Relaxed point defects in CaB2C4 (Amm2)

Each is one defect in a periodic cell, named by the atoms that it adds and removes. Nearby atoms may have rearranged, and its site needn't be the most stable one. Unless it was free, the lattice is the bulk crystal's, which may come from another functional.

B in place of one C atom (B25C47Ca12, charge +2, atomic moments summing to 0.6 μB), loosely relaxed in r2SCAN:
84
Lattice="-4.3911 0 9.1185 -4.3911 7.922 -4.5593 -4.3911 -7.922 -4.5593" pbc="T T T"
B -6.564 -2.654 -6.07
C -6.677 -0.056 -6.141
B -6.481 2.768 -6.066
C -6.601 -1.294 -5.339
B -6.684 1.203 -5.336
C -6.569 -3.97 -5.247
C -6.544 3.991 -5.213
Ca -8.837 -0.106 -4.543
C -6.586 -3.956 -3.794
B -6.585 -1.327 -3.776
C -6.586 4.003 -3.762
B -6.671 1.399 -3.695
C -6.587 -2.69 -3.055
C -6.576 -5.216 -3.048
C -11.005 0.001 -2.961
C -6.59 -0.001 -2.969
C -6.613 2.726 -3.011
C -6.582 5.242 -3.033
Ca -4.394 -3.974 -2.322
Ca -4.383 3.944 -2.316
B -6.576 -5.287 -1.481
B -6.576 -2.62 -1.485
B -2.184 -2.603 -1.497
C -10.978 -0.006 -1.507
C -6.575 0.016 -1.499
C -2.217 0.008 -1.508
B -6.584 2.649 -1.453
B -2.182 2.626 -1.495
B -6.592 5.304 -1.469
C -6.587 -6.654 -0.767
C -10.96 -1.275 -0.784
C -6.569 -1.257 -0.77
C -2.201 -1.254 -0.751
C -10.965 1.258 -0.762
C -6.586 1.268 -0.762
C -2.198 1.264 -0.762
C -6.617 6.665 -0.763
C -6.57 -3.955 -0.684
C -6.573 3.972 -0.673
Ca -8.768 -0.024 -0.066
Ca -4.393 0.018 -0.03
B -6.595 -6.586 0.799
C -6.575 -3.959 0.777
B -10.97 -1.357 0.755
B -6.579 -1.331 0.799
B -2.186 -1.311 0.801
B -10.971 1.316 0.78
B -6.586 1.333 0.804
B -2.183 1.339 0.795
C -6.555 3.965 0.781
B -6.617 6.591 0.8
C -6.576 -5.222 1.516
C -10.977 -2.714 1.502
C -6.583 -2.699 1.516
C -11.019 -0.046 1.547
C -10.926 2.681 1.534
C -6.563 2.699 1.514
C -6.56 5.225 1.513
C -6.592 -0.001 1.598
C -2.19 0.012 1.599
Ca -8.769 -3.98 2.195
Ca -4.4 -3.952 2.239
Ca -8.725 4.011 2.17
Ca -4.378 3.954 2.239
B -6.579 -5.294 3.076
B -6.592 -2.632 3.077
C -6.597 -0.004 3.057
C -2.208 0.01 3.057
B -6.577 2.624 3.072
B -6.561 5.286 3.066
C -6.585 -1.267 3.8
C -6.598 1.258 3.795
C -6.6 -3.969 3.883
C -6.579 3.954 3.869
Ca -8.77 -0.023 4.507
Ca -4.398 0.025 4.49
C -6.595 -3.949 5.334
B -6.589 1.323 5.349
C -6.597 3.946 5.323
B -6.576 -1.328 5.353
C -6.582 -2.702 6.081
C -6.586 2.689 6.071
C -6.594 -0.003 6.158
Ca -4.387 -0.008 9.032

C in place of one Ca atom (B24C49Ca11, charge -2), loosely relaxed in r2SCAN:
84
Lattice="-4.3911 0 9.1185 -4.3911 7.922 -4.5593 -4.3911 -7.922 -4.5593" pbc="T T T"
C -8.004 0.957 -7.515
B -6.453 2.594 -6.072
B -6.553 -2.651 -6.047
C -6.465 -0.055 -5.985
C -6.599 -3.983 -5.263
C -6.432 -1.308 -5.294
C -6.392 1.221 -5.313
C -6.566 3.927 -5.277
Ca -8.756 0.087 -5.08
C -6.611 -3.985 -3.796
B -6.49 1.307 -3.755
C -6.572 3.944 -3.811
B -6.502 -1.365 -3.743
C -6.708 -5.251 -3.074
C -6.558 2.683 -3.056
C -6.604 5.208 -3.077
C -6.543 -2.734 -3.045
C -10.946 -0.006 -2.997
C -6.546 -0.021 -2.968
Ca -4.354 -4.426 -2.586
Ca -4.387 3.975 -2.376
B -6.665 -5.312 -1.511
B -6.568 -2.654 -1.495
B -2.254 -2.651 -1.507
C -11.043 0.003 -1.536
C -6.658 -0.013 -1.51
C -2.244 -0.021 -1.51
B -6.601 2.617 -1.496
B -2.246 2.6 -1.498
B -6.591 5.284 -1.51
C -6.659 -6.673 -0.796
C -6.676 -1.278 -0.778
C -2.297 -1.286 -0.794
C -11.051 -1.246 -0.775
C -11.008 1.245 -0.839
C -2.313 1.239 -0.79
C -6.665 1.252 -0.773
C -6.603 6.65 -0.795
C -6.597 -3.983 -0.708
C -6.582 3.955 -0.704
Ca -4.472 -0.05 -0.094
Ca -8.893 0.062 -0.042
B -11.238 1.444 0.676
B -6.555 -6.607 0.763
C -6.59 -3.971 0.751
B -11.165 -1.319 0.756
B -6.678 -1.338 0.78
B -2.259 -1.34 0.756
B -6.647 1.33 0.789
B -2.316 1.299 0.763
C -6.58 3.964 0.763
B -6.53 6.594 0.764
C -6.549 -5.235 1.482
C -10.99 -2.676 1.506
C -6.619 -2.708 1.493
C -10.77 2.703 1.48
C -6.599 2.701 1.507
C -6.545 5.229 1.496
C -6.657 -0.004 1.583
C -2.371 -0.025 1.568
C -11.357 -0.034 1.734
Ca -8.773 -4.061 2.229
Ca -4.38 -3.951 2.16
Ca -4.394 4.011 2.194
Ca -8.73 4.113 2.296
B -6.53 -5.304 3.043
C -6.574 -0.002 3.044
C -2.308 -0.013 3.015
B -6.575 -2.637 3.054
B -6.569 2.631 3.065
B -6.549 5.315 3.071
C -6.528 -3.965 3.845
C -6.541 -1.269 3.778
C -6.555 1.26 3.784
C -6.545 3.971 3.863
Ca -8.692 -0.068 4.589
Ca -4.373 -0.019 4.569
C -6.465 -3.958 5.311
B -6.538 -1.343 5.341
B -6.556 1.328 5.347
C -6.564 3.973 5.321
C -6.549 -2.712 6.05
C -6.572 -0.012 6.143
C -6.58 2.702 6.057

C in place of one Ca atom (B24C49Ca11, charge -1, atomic moments summing to 0.5 μB), loosely relaxed in r2SCAN:
84
Lattice="-4.3911 0 9.1185 -4.3911 7.922 -4.5593 -4.3911 -7.922 -4.5593" pbc="T T T"
C -7.996 0.891 -7.52
B -6.568 -2.649 -6.058
B -6.452 2.608 -6.068
C -6.481 -0.044 -5.99
C -6.592 -3.978 -5.267
C -6.477 -1.293 -5.307
C -6.427 1.234 -5.321
C -6.568 3.933 -5.275
Ca -8.774 0.067 -4.947
C -6.606 -3.983 -3.802
B -6.52 1.313 -3.762
C -6.576 3.943 -3.808
B -6.534 -1.356 -3.75
C -6.689 -5.244 -3.074
C -6.548 -2.725 -3.054
C -6.569 2.684 -3.058
C -6.598 5.207 -3.074
C -10.959 -0.006 -2.988
C -6.571 -0.016 -2.974
Ca -4.361 -4.381 -2.548
Ca -4.396 3.957 -2.374
B -6.651 -5.31 -1.509
B -6.563 -2.651 -1.502
B -2.251 -2.643 -1.504
C -11.042 -0.004 -1.537
C -6.649 -0.014 -1.513
C -2.235 -0.019 -1.51
B -6.605 2.616 -1.497
B -2.239 2.603 -1.499
B -6.587 5.282 -1.507
C -6.65 -6.67 -0.79
C -11.025 -1.251 -0.786
C -6.659 -1.276 -0.781
C -2.285 -1.28 -0.79
C -2.296 1.241 -0.786
C -11.014 1.251 -0.825
C -6.657 1.251 -0.776
C -6.601 6.647 -0.791
C -6.586 -3.98 -0.712
C -6.583 3.952 -0.704
Ca -8.858 0.038 -0.058
Ca -4.459 -0.045 -0.083
C -6.587 -3.97 0.747
B -11.153 -1.337 0.739
B -11.166 1.436 0.687
B -6.571 -6.601 0.766
B -6.665 -1.342 0.778
B -2.241 -1.343 0.76
B -6.642 1.328 0.786
B -2.29 1.304 0.763
C -6.577 3.959 0.76
B -6.543 6.586 0.768
C -6.556 -5.23 1.484
C -11.006 -2.686 1.499
C -6.618 -2.709 1.494
C -10.787 2.709 1.478
C -6.596 2.699 1.501
C -6.542 5.226 1.497
C -6.655 -0.007 1.577
C -2.345 -0.021 1.574
C -11.319 -0.041 1.695
Ca -8.777 -4.061 2.213
Ca -4.381 -3.946 2.163
Ca -4.388 3.994 2.196
Ca -8.731 4.117 2.286
B -6.534 -5.298 3.042
C -6.587 -0.004 3.04
C -2.294 -0.017 3.015
B -6.582 -2.635 3.053
B -6.572 2.627 3.061
B -6.538 5.308 3.068
C -6.532 -3.966 3.847
C -6.559 -1.268 3.777
C -6.567 1.257 3.782
C -6.548 3.965 3.856
Ca -8.707 -0.05 4.592
Ca -4.387 -0.017 4.557
C -6.473 -3.949 5.311
B -6.554 -1.341 5.341
B -6.562 1.33 5.345
C -6.572 3.966 5.316
C -6.56 -2.707 6.052
C -6.576 -0.009 6.144
C -6.584 2.701 6.056

C in place of one Ca atom (B24C49Ca11, charge -3, atomic moments summing to 0.5 μB), loosely relaxed in r2SCAN:
84
Lattice="-4.3911 0 9.1185 -4.3911 7.922 -4.5593 -4.3911 -7.922 -4.5593" pbc="T T T"
C -8.064 0.913 -7.558
B -6.41 2.607 -6.063
B -6.54 -2.649 -6.043
C -6.445 -0.04 -6.019
C -6.594 -3.979 -5.258
C -6.428 -1.299 -5.307
C -6.398 1.236 -5.32
C -6.534 3.934 -5.27
Ca -8.747 0.06 -5.194
C -6.608 -3.984 -3.79
B -6.516 -1.357 -3.757
B -6.507 1.312 -3.768
C -6.562 3.946 -3.802
C -6.716 -5.25 -3.066
C -6.552 2.687 -3.054
C -6.607 5.213 -3.07
C -6.543 -2.728 -3.05
C -10.956 -0.005 -2.983
C -6.552 -0.018 -2.97
Ca -4.319 -4.491 -2.607
Ca -8.78 -3.903 -2.371
Ca -4.377 3.99 -2.385
B -6.668 -5.313 -1.505
B -6.565 -2.653 -1.498
B -2.239 -2.644 -1.504
C -11.047 0.007 -1.522
C -6.664 -0.014 -1.516
C -2.257 -0.018 -1.508
B -6.593 2.621 -1.494
B -2.245 2.602 -1.493
B -6.597 5.286 -1.504
C -6.673 -6.676 -0.789
C -6.682 -1.279 -0.778
C -2.303 -1.281 -0.788
C -11.044 -1.247 -0.77
C -2.325 1.242 -0.785
C -11.013 1.251 -0.818
C -6.666 1.254 -0.774
C -6.626 6.651 -0.786
C -6.594 -3.982 -0.708
C -6.573 3.956 -0.698
Ca -4.482 -0.053 -0.116
Ca -8.903 0.082 -0.007
B -11.25 1.449 0.701
B -6.562 -6.61 0.77
C -6.593 -3.974 0.753
B -11.16 -1.333 0.766
B -6.678 -1.341 0.778
B -2.275 -1.335 0.765
B -6.643 1.329 0.786
B -2.334 1.301 0.769
C -6.571 3.965 0.768
B -6.536 6.597 0.773
C -6.557 -5.235 1.487
C -10.959 -2.686 1.504
C -6.616 -2.709 1.497
C -10.737 2.703 1.483
C -6.59 2.699 1.506
C -6.539 5.231 1.503
C -6.655 -0.006 1.58
C -2.403 -0.022 1.574
C -11.377 -0.057 1.716
Ca -4.379 -3.968 2.149
Ca -8.768 -4.057 2.242
Ca -8.718 4.122 2.292
B -6.527 -5.306 3.049
C -6.582 -0.005 3.041
C -2.339 -0.015 3.024
B -6.567 -2.637 3.058
B -6.558 2.627 3.064
B -6.54 5.316 3.079
C -6.548 -1.268 3.779
C -6.558 1.259 3.784
C -6.511 -3.966 3.852
C -6.533 3.966 3.862
Ca -8.709 -0.052 4.57
Ca -4.388 -0.013 4.574
C -6.43 -3.956 5.318
B -6.55 -1.34 5.343
B -6.567 1.328 5.346
C -6.546 3.965 5.321
C -6.534 -2.705 6.057
C -6.59 -0.009 6.145
C -6.575 2.698 6.062

C in place of one B atom (B53C109Ca27, charge +1), relaxed in r2SCAN:
189
Lattice="-13.1733 0 0 0 0 -13.6778 0 -11.883 -6.8389" pbc="T T T"
C -10.977 -10.568 -19.729
B -6.588 -10.546 -19.718
B -2.193 -10.546 -19.718
C -10.977 -11.832 -18.959
C -10.977 -11.855 -17.478
C -6.59 -11.88 -17.459
C -2.189 -11.88 -17.459
B -10.977 -9.274 -17.455
B -6.588 -9.25 -17.438
B -2.192 -9.25 -17.438
B -10.977 -6.605 -17.448
B -6.579 -6.585 -17.439
B -2.202 -6.585 -17.439
C -10.977 -10.619 -16.726
C -6.59 -10.619 -16.721
C -2.19 -10.619 -16.721
C -10.977 -7.94 -16.66
C -6.585 -7.921 -16.641
C -2.195 -7.921 -16.641
B -10.977 -10.554 -15.157
B -6.585 -10.546 -15.159
B -2.195 -10.547 -15.159
C -10.977 -7.934 -15.19
C -6.587 -7.918 -15.18
C -2.194 -7.918 -15.18
B -10.978 -5.298 -15.165
B -6.586 -5.289 -15.159
B -2.195 -5.289 -15.159
B -10.977 -2.635 -15.164
B -6.586 -2.625 -15.16
B -2.195 -2.626 -15.16
C -10.978 -6.669 -14.45
C -10.977 -9.192 -14.444
C -6.587 -9.182 -14.441
C -2.193 -9.183 -14.442
C -6.588 -6.658 -14.442
C -2.193 -6.658 -14.442
C -10.977 -3.963 -14.365
C -6.588 -3.96 -14.362
C -2.193 -3.96 -14.362
Ca -8.774 -7.926 -13.731
Ca -4.391 -7.925 -13.734
Ca -0.007 -7.927 -13.732
C -6.586 -11.88 -12.901
C -2.194 -11.88 -12.901
B -10.978 -9.255 -12.876
B -6.586 -9.25 -12.88
B -2.195 -9.25 -12.88
B -10.978 -6.591 -12.883
B -6.587 -6.586 -12.88
B -2.195 -6.586 -12.88
C -10.977 -3.951 -12.905
C -6.586 -3.958 -12.902
C -2.194 -3.958 -12.901
B -10.977 -1.313 -12.894
B -6.584 -1.329 -12.879
B -2.196 -1.329 -12.879
C -10.978 -10.625 -12.156
C -6.587 -10.619 -12.162
C -2.194 -10.619 -12.162
C -10.977 -5.22 -12.166
C -6.586 -5.222 -12.162
C -2.195 -5.222 -12.162
C -10.978 -2.681 -12.167
C -6.587 -2.697 -12.162
C -2.194 -2.697 -12.162
C -10.978 -7.927 -12.075
C -6.586 -7.921 -12.082
C -2.195 -7.921 -12.082
C -6.593 0.001 -12.081
C -2.186 0.001 -12.081
Ca -8.772 -3.971 -11.458
Ca -4.391 -3.97 -11.455
Ca -0.009 -3.971 -11.458
B -10.978 -10.553 -10.589
B -6.586 -10.546 -10.6
B -2.195 -10.547 -10.6
C -10.977 -7.925 -10.612
C -6.583 -7.918 -10.622
C -2.198 -7.918 -10.622
B -10.978 -5.288 -10.604
B -6.585 -5.289 -10.6
B -2.196 -5.289 -10.6
B -10.977 -2.619 -10.61
B -6.587 -2.625 -10.601
B -2.194 -2.625 -10.6
C -10.977 -9.195 -9.866
C -6.585 -9.183 -9.882
C -2.195 -9.183 -9.882
C -10.978 -6.661 -9.881
C -6.583 -6.657 -9.883
C -2.198 -6.657 -9.883
C -6.587 -1.26 -9.882
C -2.193 -1.261 -9.882
C -10.977 -1.245 -9.909
C -10.977 -11.875 -9.771
C -6.585 -11.882 -9.802
C -10.978 -3.957 -9.807
C -6.588 -3.96 -9.802
C -2.193 -3.96 -9.802
Ca -8.765 -7.912 -9.197
Ca -4.391 -7.919 -9.18
Ca -0.016 -7.912 -9.197
Ca -8.764 -0.011 -9.158
Ca -4.39 -0.005 -9.173
Ca -0.016 -0.012 -9.158
C -6.58 -11.879 -8.343
C -2.199 -11.88 -8.343
B -10.977 -9.252 -8.306
B -6.588 -9.249 -8.321
B -2.193 -9.249 -8.321
B -10.978 -6.589 -8.324
B -6.586 -6.585 -8.321
B -2.195 -6.585 -8.321
C -10.977 -3.959 -8.345
C -6.587 -3.958 -8.342
C -2.194 -3.958 -8.342
B -10.977 -1.324 -8.333
B -6.584 -1.329 -8.32
B -2.197 -1.329 -8.32
C -6.585 -10.618 -7.604
C -2.195 -10.618 -7.603
C -10.977 -5.23 -7.605
C -6.587 -5.222 -7.602
C -2.193 -5.222 -7.602
C -10.978 -2.696 -7.61
C -6.586 -2.697 -7.603
C -2.195 -2.697 -7.603
C -10.977 -10.613 -7.539
C -10.977 -7.935 -7.525
C -6.591 -7.92 -7.522
C -2.19 -7.921 -7.522
C -10.977 -0.004 -7.523
C -6.585 0.001 -7.522
C -2.195 0.001 -7.522
Ca -8.773 -3.963 -6.9
Ca -4.391 -3.961 -6.9
Ca -0.007 -3.963 -6.901
C -10.977 -7.965 -6.078
C -6.588 -7.918 -6.063
C -2.193 -7.918 -6.063
C -10.977 -0.003 -6.056
B -10.977 -5.314 -6.046
B -6.585 -5.288 -6.041
B -2.196 -5.288 -6.041
B -10.978 -2.633 -6.042
B -6.587 -2.625 -6.041
B -2.194 -2.625 -6.041
C -10.977 -9.26 -5.353
C -6.592 -9.182 -5.323
C -2.188 -9.182 -5.323
C -10.977 -6.701 -5.329
C -6.583 -6.657 -5.324
C -2.198 -6.657 -5.324
C -10.977 -1.267 -5.314
C -6.587 -1.261 -5.322
C -2.193 -1.261 -5.322
C -10.977 -3.977 -5.246
C -6.587 -3.96 -5.243
C -2.194 -3.96 -5.243
Ca -8.755 -7.9 -4.602
Ca -4.39 -7.927 -4.618
Ca -0.026 -7.901 -4.603
Ca -8.771 -0.004 -4.622
Ca -4.39 -0.004 -4.623
Ca -0.01 -0.005 -4.623
C -10.977 -3.969 -3.786
C -6.585 -3.957 -3.783
C -2.195 -3.957 -3.783
B -6.586 -1.328 -3.761
B -2.195 -1.328 -3.761
B -10.978 -1.327 -3.746
C -10.977 -5.236 -3.049
C -6.584 -5.222 -3.043
C -2.197 -5.222 -3.043
C -10.978 -2.703 -3.044
C -6.587 -2.697 -3.044
C -2.194 -2.697 -3.044
C -2.195 0.001 -2.963
Ca -8.77 -3.97 -2.343
Ca -4.39 -3.967 -2.339
Ca -0.011 -3.97 -2.342
C -10.977 0.001 -1.465
C -10.977 -1.266 -0.757
C -6.582 -1.261 -0.764
C -2.197 -1.261 -0.764
Ca -8.738 -0.005 -0.069
Ca -4.39 -0.005 -0.057
Ca -0.042 -0.005 -0.068

B in place of one C atom (B55C107Ca27, charge -1), relaxed in r2SCAN:
189
Lattice="-13.1733 0 0 0 0 -13.6778 0 -11.883 -6.8389" pbc="T T T"
B -6.586 -10.55 -19.715
B -2.196 -10.55 -19.715
C -6.589 -11.881 -17.455
C -2.193 -11.881 -17.455
B -6.584 -9.252 -17.435
B -2.198 -9.252 -17.435
B -10.978 -9.232 -17.426
B -10.978 -6.578 -17.442
B -6.59 -6.589 -17.437
B -2.192 -6.589 -17.436
C -10.978 -10.563 -16.69
C -6.588 -10.621 -16.717
C -2.195 -10.621 -16.717
C -10.977 -7.899 -16.64
C -6.584 -7.923 -16.638
C -2.197 -7.923 -16.637
B -6.589 -10.55 -15.157
B -2.193 -10.55 -15.157
C -10.978 -7.907 -15.179
C -6.586 -7.92 -15.177
C -2.196 -7.92 -15.176
B -10.978 -5.286 -15.161
B -6.587 -5.29 -15.156
B -2.195 -5.29 -15.156
B -10.978 -2.632 -15.18
B -6.588 -2.627 -15.156
B -2.194 -2.627 -15.156
B -10.978 -10.521 -15.15
C -10.978 -9.166 -14.427
C -6.587 -9.184 -14.438
C -2.195 -9.184 -14.438
C -6.586 -6.659 -14.438
C -2.196 -6.659 -14.438
C -10.978 -6.65 -14.441
C -10.977 -3.96 -14.369
C -6.586 -3.961 -14.358
C -2.195 -3.961 -14.358
Ca -13.161 -7.922 -13.743
Ca -8.794 -7.922 -13.743
Ca -4.391 -7.929 -13.738
C -10.978 -11.882 -12.91
C -6.585 -11.881 -12.898
C -2.196 -11.881 -12.898
B -6.588 -9.251 -12.877
B -2.194 -9.251 -12.877
B -10.978 -9.243 -12.875
B -10.978 -6.581 -12.882
B -6.588 -6.587 -12.877
B -2.194 -6.587 -12.877
C -10.978 -3.956 -12.906
C -6.589 -3.958 -12.897
C -2.193 -3.958 -12.896
B -10.977 -1.337 -12.921
B -6.586 -1.328 -12.876
B -2.196 -1.328 -12.876
C -10.978 -10.618 -12.168
C -6.586 -10.62 -12.159
C -2.196 -10.62 -12.159
C -10.978 -5.223 -12.165
C -6.591 -5.222 -12.158
C -2.19 -5.222 -12.158
C -10.978 -2.701 -12.171
C -6.585 -2.697 -12.159
C -2.197 -2.697 -12.158
C -10.977 -0.002 -12.17
C -10.977 -7.916 -12.083
C -6.587 -7.922 -12.079
C -2.195 -7.922 -12.078
C -6.582 0 -12.078
C -2.198 0 -12.077
Ca -4.391 -3.966 -11.458
Ca -8.8 -3.943 -11.451
Ca -13.155 -3.942 -11.45
B -10.977 0.001 -10.65
B -10.977 -10.548 -10.613
B -6.588 -10.55 -10.598
B -2.194 -10.549 -10.597
C -10.978 -7.919 -10.627
C -6.587 -7.92 -10.618
C -2.195 -7.92 -10.618
B -10.978 -5.303 -10.602
B -6.59 -5.289 -10.598
B -2.191 -5.289 -10.597
B -10.978 -2.649 -10.588
B -6.585 -2.626 -10.597
B -2.197 -2.626 -10.596
C -10.978 -9.183 -9.896
C -6.586 -9.184 -9.879
C -2.195 -9.184 -9.878
C -10.978 -6.666 -9.884
C -6.587 -6.659 -9.879
C -2.195 -6.659 -9.879
C -10.978 -1.322 -9.85
C -6.588 -1.262 -9.878
C -2.194 -1.262 -9.878
C -10.977 -3.987 -9.8
C -6.585 -3.961 -9.799
C -2.196 -3.961 -9.798
Ca -13.165 -7.929 -9.178
Ca -8.79 -7.929 -9.179
Ca -4.391 -7.927 -9.177
Ca -13.128 -0.004 -9.169
Ca -8.827 -0.004 -9.168
Ca -4.391 -0.005 -9.181
C -6.593 -11.881 -8.337
C -2.188 -11.881 -8.337
B -6.588 -9.252 -8.317
B -2.194 -9.252 -8.317
B -10.977 -9.248 -8.34
B -10.978 -6.594 -8.323
B -6.587 -6.588 -8.318
B -2.195 -6.588 -8.317
C -10.978 -3.973 -8.34
C -6.586 -3.959 -8.338
C -2.195 -3.959 -8.338
B -10.978 -1.359 -8.31
B -6.589 -1.328 -8.318
B -2.192 -1.328 -8.318
C -10.978 -10.612 -7.637
C -6.591 -10.621 -7.599
C -2.191 -10.62 -7.599
C -10.978 -5.235 -7.601
C -6.586 -5.224 -7.599
C -2.196 -5.223 -7.599
C -10.978 -2.718 -7.589
C -6.588 -2.698 -7.6
C -2.195 -2.698 -7.599
C -10.977 -7.925 -7.53
C -6.586 -7.923 -7.519
C -2.195 -7.923 -7.519
C -10.978 -0.001 -7.523
C -6.585 0 -7.519
C -2.196 0 -7.519
Ca -13.163 -3.97 -6.902
Ca -8.792 -3.971 -6.903
Ca -4.391 -3.964 -6.9
B -10.977 -10.544 -6.082
C -10.978 -7.925 -6.066
C -6.589 -7.921 -6.058
C -2.192 -7.921 -6.057
B -10.978 -5.299 -6.042
B -6.588 -5.291 -6.038
B -2.194 -5.291 -6.037
B -10.978 -2.637 -6.036
B -6.587 -2.628 -6.038
B -2.195 -2.627 -6.038
C -10.978 -9.182 -5.331
C -6.585 -9.185 -5.319
C -2.197 -9.185 -5.319
C -10.978 -6.661 -5.326
C -6.592 -6.66 -5.32
C -2.19 -6.66 -5.319
C -10.978 -1.266 -5.328
C -6.585 -1.263 -5.319
C -2.196 -1.263 -5.319
C -10.978 -3.969 -5.244
C -6.586 -3.962 -5.24
C -2.195 -3.962 -5.24
Ca -13.156 -7.951 -4.607
Ca -8.799 -7.952 -4.609
Ca -4.391 -7.926 -4.62
Ca -13.163 -0.004 -4.629
Ca -8.792 -0.005 -4.63
Ca -4.391 -0.005 -4.619
C -10.978 -3.961 -3.788
C -6.587 -3.959 -3.779
C -2.195 -3.959 -3.778
B -10.978 -1.331 -3.774
B -6.588 -1.329 -3.758
B -2.193 -1.329 -3.758
C -10.978 -2.701 -3.058
C -10.978 -5.218 -3.045
C -6.587 -5.224 -3.04
C -2.195 -5.224 -3.04
C -6.587 -2.698 -3.04
C -2.195 -2.698 -3.04
C -10.977 -0.001 -2.982
C -6.589 0 -2.96
C -2.192 0 -2.96
Ca -13.164 -3.964 -2.337
Ca -8.791 -3.965 -2.338
Ca -4.391 -3.966 -2.338
C -10.977 0.001 -1.525
C -10.978 -1.272 -0.798
C -6.59 -1.262 -0.76
C -2.191 -1.262 -0.759
Ca -4.391 -0.005 -0.062
Ca -13.147 -0.005 -0.03
Ca -8.807 -0.006 -0.031
